Relaxed structures: P63/mmc Mg(0001) on P4/mbm Ta3B2(100)

12 cells of Mg(0001) on 5 of Ta3B2(100), with [11-20] along [010]; the film is strained by +0.5% and −1.8% in the plane and +0.4% along its normal. The learned potential PET-MAD placed the film on the substrate, for up to three pairs of terminations. DFT then relaxed up to 6 Å on each side of the interface, with the rest of the substrate held and the rest of the film rigid, and the same atoms of each slab alone.

The strained slab of P63/mmc Mg(0001) alone (Mg60), relaxed in r2SCAN+rVV10:
60
Lattice="0 6.1691 0 -16.401 0 0 0 0 24" pbc="T T F"
Mg -11.905 1.458 6.776
Mg -6.438 1.457 6.778
Mg -0.971 1.459 6.775
Mg -14.638 3.001 6.778
Mg -9.172 3.001 6.774
Mg -3.706 3.001 6.774
Mg -11.906 4.543 6.777
Mg -6.439 4.543 6.773
Mg -0.972 4.544 6.775
Mg -14.638 6.085 6.774
Mg -9.172 6.085 6.776
Mg -3.705 6.086 6.778
Mg -15.585 1.462 9.401
Mg -10.116 1.464 9.401
Mg -4.65 1.465 9.403
Mg -12.85 3.006 9.401
Mg -7.385 3.006 9.4
Mg -1.916 3.005 9.398
Mg -15.582 4.547 9.4
Mg -10.117 4.548 9.4
Mg -4.65 4.548 9.4
Mg -12.85 6.091 9.4
Mg -7.382 6.089 9.4
Mg -1.917 6.089 9.402
Mg -11.905 1.458 11.998
Mg -6.439 1.458 11.998
Mg -0.971 1.458 11.998
Mg -14.639 3 11.998
Mg -9.172 3 11.998
Mg -3.705 3 11.998
Mg -11.905 4.543 11.998
Mg -6.439 4.543 11.998
Mg -0.971 4.543 11.998
Mg -14.639 6.085 11.998
Mg -9.172 6.085 11.998
Mg -3.705 6.085 11.998
Mg -15.578 1.458 14.601
Mg -10.111 1.458 14.601
Mg -4.644 1.458 14.601
Mg -12.844 3 14.601
Mg -7.377 3 14.601
Mg -1.91 3 14.601
Mg -15.578 4.542 14.601
Mg -10.111 4.542 14.601
Mg -4.644 4.542 14.601
Mg -12.844 6.084 14.601
Mg -7.377 6.084 14.601
Mg -1.91 6.084 14.601
Mg -11.905 1.457 17.227
Mg -6.438 1.457 17.227
Mg -0.971 1.457 17.227
Mg -14.638 2.999 17.227
Mg -9.171 2.999 17.227
Mg -3.704 2.999 17.227
Mg -11.905 4.541 17.227
Mg -6.438 4.541 17.227
Mg -0.971 4.541 17.227
Mg -14.638 6.084 17.227
Mg -9.171 6.084 17.227
Mg -3.704 6.084 17.227

The interface (B40Mg60Ta60), relaxed in r2SCAN+rVV10:
160
Lattice="0 6.1691 0 -16.401 0 0 0 0 38.4" pbc="T T F"
Ta -13.122 0.153 7.296
Ta -9.841 0.153 7.296
Ta -6.561 0.153 7.296
Ta -3.281 0.153 7.296
Ta -0.001 0.153 7.296
B -13.123 2.331 8.139
B -9.843 2.331 8.139
B -6.563 2.331 8.139
B -3.283 2.331 8.139
B -0.003 2.331 8.139
Ta -14.763 4.154 8.344
Ta -11.483 4.154 8.344
Ta -8.203 4.154 8.344
Ta -4.923 4.154 8.344
Ta -1.643 4.154 8.344
Ta -14.762 1.045 9.265
Ta -11.481 1.045 9.265
Ta -8.201 1.045 9.265
Ta -4.921 1.045 9.265
Ta -1.641 1.045 9.265
B -13.122 5.463 9.613
B -9.842 5.463 9.613
B -6.562 5.463 9.613
B -3.281 5.463 9.613
B -0.001 5.463 9.613
Ta -13.121 3.098 10.333
Ta -9.841 3.098 10.333
Ta -6.561 3.098 10.333
Ta -3.28 3.098 10.333
Ta 0 3.098 10.333
B -13.122 0.662 11.022
B -9.842 0.662 11.022
B -6.562 0.662 11.022
B -3.281 0.662 11.022
B -0.001 0.662 11.022
Ta -14.762 5.074 11.425
Ta -11.482 5.074 11.425
Ta -8.201 5.074 11.425
Ta -4.921 5.074 11.425
Ta -1.641 5.074 11.425
Ta -14.762 1.992 12.33
Ta -11.482 1.992 12.33
Ta -8.201 1.992 12.33
Ta -4.921 1.992 12.33
Ta -1.641 1.992 12.33
B -13.121 3.754 12.744
B -9.841 3.754 12.744
B -6.56 3.754 12.744
B -3.28 3.754 12.744
B 0 3.754 12.744
Ta -13.121 0 13.414
Ta -9.841 0 13.414
Ta -6.56 0 13.414
Ta -3.28 0 13.414
Ta 0 0 13.414
B -13.119 2.42 14.072
B -9.839 2.419 14.07
B -6.557 2.421 14.092
B -3.285 2.423 14.091
B -0.001 2.421 14.059
Ta -14.757 4.201 14.512
Ta -11.485 4.196 14.514
Ta -8.194 4.195 14.523
Ta -4.917 4.197 14.54
Ta -1.648 4.199 14.519
Ta -14.756 1.079 15.374
Ta -11.488 1.079 15.385
Ta -8.195 1.081 15.399
Ta -4.916 1.086 15.416
Ta -1.645 1.08 15.379
B -16.392 5.505 15.844
B -13.135 5.498 15.887
B -9.852 5.5 15.868
B -6.546 5.499 15.915
B -3.271 5.5 15.903
Ta -16.389 3.068 16.425
Ta -13.13 3.083 16.473
Ta -9.855 3.072 16.453
Ta -6.549 3.085 16.522
Ta -3.275 3.087 16.527
B -16.38 0.708 17.095
B -13.132 0.705 17.14
B -9.863 0.699 17.144
B -6.56 0.711 17.19
B -3.263 0.714 17.151
Ta -11.504 5.108 17.622
Ta -8.236 5.104 17.603
Ta -1.571 5.113 17.608
Ta -14.806 5.124 17.663
Ta -4.88 5.147 17.697
Ta -1.568 1.914 18.386
Ta -14.725 2.005 18.405
Ta -11.504 1.987 18.419
Ta -8.276 1.989 18.414
Ta -4.92 1.98 18.5
B 0 3.656 18.587
B -13.142 3.742 18.721
B -9.874 3.747 18.66
B -6.562 3.746 18.779
B -3.17 3.707 18.808
Mg -6.904 5.99 19.943
Mg -9.904 6.06 19.942
Mg -13.089 5.921 20.026
Mg -2.399 5.756 20.326
Mg -4.772 4.146 20.611
Mg -16.089 0.85 20.665
Mg -15.725 4.029 20.712
Mg -13.044 2.648 20.92
Mg -7.166 2.762 20.948
Mg -10.085 2.973 20.874
Mg -2.251 2.708 21.006
Mg -4.719 1.056 21.239
Mg -11.364 5.507 22.911
Mg -8.627 0.961 23.053
Mg -14.104 0.899 23.238
Mg -8.65 4.058 23.346
Mg -5.973 5.54 23.293
Mg -0.436 5.526 23.26
Mg -0.355 2.478 23.38
Mg -14.075 4.034 23.379
Mg -3.186 4.121 23.38
Mg -3.023 0.982 23.503
Mg -11.388 2.41 23.476
Mg -5.827 2.503 23.534
Mg -15.862 0.94 25.961
Mg -10.395 0.94 25.961
Mg -4.928 0.94 25.961
Mg -13.129 2.482 25.961
Mg -7.662 2.482 25.961
Mg -2.195 2.482 25.961
Mg -15.862 4.024 25.961
Mg -10.395 4.024 25.961
Mg -4.928 4.024 25.961
Mg -13.129 5.567 25.961
Mg -7.662 5.567 25.961
Mg -2.195 5.567 25.961
Mg -14.068 0.939 28.565
Mg -8.601 0.939 28.565
Mg -3.133 0.939 28.565
Mg -11.334 2.482 28.565
Mg -5.867 2.482 28.565
Mg -0.4 2.482 28.565
Mg -14.068 4.024 28.565
Mg -8.601 4.024 28.565
Mg -3.133 4.024 28.565
Mg -11.334 5.566 28.565
Mg -5.867 5.566 28.565
Mg -0.4 5.566 28.565
Mg -15.862 0.939 31.191
Mg -10.395 0.939 31.191
Mg -4.928 0.939 31.191
Mg -13.128 2.481 31.191
Mg -7.661 2.481 31.191
Mg -2.194 2.481 31.191
Mg -15.862 4.023 31.191
Mg -10.395 4.023 31.191
Mg -4.928 4.023 31.191
Mg -13.128 5.566 31.191
Mg -7.661 5.566 31.191
Mg -2.194 5.566 31.191

The interface (B40Mg60Ta60), relaxed in r2SCAN+rVV10:
160
Lattice="0 6.1691 0 -16.401 0 0 0 0 38.4" pbc="T T F"
B -13.124 2.486 7.209
B -9.844 2.486 7.209
B -6.564 2.486 7.209
B -3.283 2.486 7.209
B -0.003 2.486 7.209
Ta -14.764 4.103 7.41
Ta -11.484 4.103 7.41
Ta -8.204 4.103 7.41
Ta -4.923 4.103 7.41
Ta -1.643 4.103 7.41
Ta -14.763 1.071 8.173
Ta -11.483 1.071 8.173
Ta -8.202 1.071 8.173
Ta -4.922 1.071 8.173
Ta -1.642 1.071 8.173
B -13.123 5.458 8.684
B -9.842 5.458 8.684
B -6.562 5.458 8.684
B -3.282 5.458 8.684
B -0.002 5.458 8.684
Ta -13.121 3.09 9.382
Ta -9.841 3.09 9.382
Ta -6.56 3.09 9.382
Ta -3.28 3.09 9.382
Ta 0 3.09 9.382
B -13.123 0.67 9.956
B -9.842 0.67 9.956
B -6.562 0.67 9.956
B -3.282 0.67 9.956
B -0.002 0.67 9.956
Ta -14.761 5.093 10.44
Ta -11.481 5.093 10.44
Ta -8.201 5.093 10.44
Ta -4.921 5.093 10.44
Ta -1.641 5.093 10.44
Ta -14.762 1.975 11.318
Ta -11.482 1.975 11.318
Ta -8.201 1.975 11.318
Ta -4.921 1.975 11.318
Ta -1.641 1.975 11.318
B -13.121 3.758 11.763
B -9.841 3.758 11.763
B -6.561 3.758 11.763
B -3.28 3.758 11.763
B 0 3.758 11.763
Ta -13.121 0 12.415
Ta -9.841 0 12.415
Ta -6.56 0 12.415
Ta -3.28 0 12.415
Ta 0 0 12.415
B -13.121 2.415 13.085
B -9.841 2.415 13.085
B -6.56 2.415 13.085
B -3.28 2.415 13.085
B 0 2.415 13.085
Ta -14.769 4.174 13.516
Ta -11.484 4.178 13.5
Ta -8.199 4.177 13.497
Ta -4.917 4.175 13.509
Ta -1.638 4.173 13.524
Ta -14.768 1.083 14.408
Ta -11.482 1.099 14.379
Ta -8.201 1.09 14.375
Ta -4.919 1.089 14.389
Ta -1.633 1.079 14.417
B -13.124 5.504 14.813
B -9.826 5.505 14.793
B -6.566 5.498 14.812
B -3.277 5.492 14.84
B 0 5.479 14.871
Ta -13.137 3.065 15.492
Ta -9.828 3.073 15.478
Ta -6.579 3.067 15.49
Ta -3.267 3.061 15.522
Ta 0.001 3.049 15.559
B -16.39 0.674 16.246
B -13.103 0.681 16.193
B -9.835 0.695 16.166
B -6.581 0.678 16.167
B -3.282 0.675 16.192
Ta -11.455 5.117 16.512
Ta -14.739 5.1 16.608
Ta -8.203 5.109 16.561
Ta -4.949 5.1 16.574
Ta -1.652 5.095 16.641
Ta -11.47 2.041 17.419
Ta -8.223 1.956 17.421
Ta -4.968 1.976 17.385
Ta -14.692 1.92 17.506
Ta -1.643 1.913 17.517
B -13.07 3.874 17.709
B -9.816 3.878 17.729
B -6.614 3.841 17.793
B -0.001 3.83 17.828
B -3.348 3.853 17.797
Ta -9.899 0.008 18.617
Ta -6.57 0.004 18.611
Ta -3.503 0.045 18.601
Ta -12.738 6.082 18.642
Ta -16.316 6.042 18.703
Mg -8.272 3.932 19.686
Mg -5.037 3.916 19.66
Mg -2.012 4.106 19.712
Mg -16.183 2.519 20.03
Mg -13.617 3.751 20.063
Mg -10.996 2.1 20.525
Mg -2.047 0.963 20.883
Mg -8.202 0.741 20.985
Mg -13.999 0.773 21.017
Mg -5.111 0.838 20.989
Mg -11.05 5.262 21.127
Mg -16.217 5.144 21.451
Mg -6.533 4.179 22.573
Mg -3.836 2.476 23.325
Mg -14.798 2.584 23.288
Mg -9.258 2.572 23.285
Mg -3.738 5.548 23.321
Mg -11.979 0.93 23.492
Mg -12.026 3.951 23.535
Mg -0.969 0.846 23.644
Mg -6.553 1.007 23.616
Mg -1.17 3.876 23.589
Mg -9.244 5.604 23.599
Mg -14.616 5.596 23.755
Mg -13.763 0.918 26.139
Mg -8.296 0.918 26.139
Mg -2.829 0.918 26.139
Mg -11.03 2.461 26.139
Mg -5.563 2.461 26.139
Mg -0.096 2.461 26.139
Mg -13.763 4.003 26.139
Mg -8.296 4.003 26.139
Mg -2.829 4.003 26.139
Mg -11.03 5.545 26.139
Mg -5.563 5.545 26.139
Mg -0.096 5.545 26.139
Mg -11.969 0.918 28.742
Mg -6.502 0.918 28.742
Mg -1.034 0.918 28.742
Mg -14.702 2.46 28.742
Mg -9.235 2.46 28.742
Mg -3.768 2.46 28.742
Mg -11.969 4.002 28.742
Mg -6.502 4.002 28.742
Mg -1.034 4.002 28.742
Mg -14.702 5.545 28.742
Mg -9.235 5.545 28.742
Mg -3.768 5.545 28.742
Mg -13.763 0.917 31.368
Mg -8.296 0.917 31.368
Mg -2.829 0.917 31.368
Mg -11.029 2.46 31.368
Mg -5.562 2.46 31.368
Mg -0.095 2.46 31.368
Mg -13.763 4.002 31.368
Mg -8.296 4.002 31.368
Mg -2.829 4.002 31.368
Mg -11.029 5.544 31.368
Mg -5.562 5.544 31.368
Mg -0.095 5.544 31.368
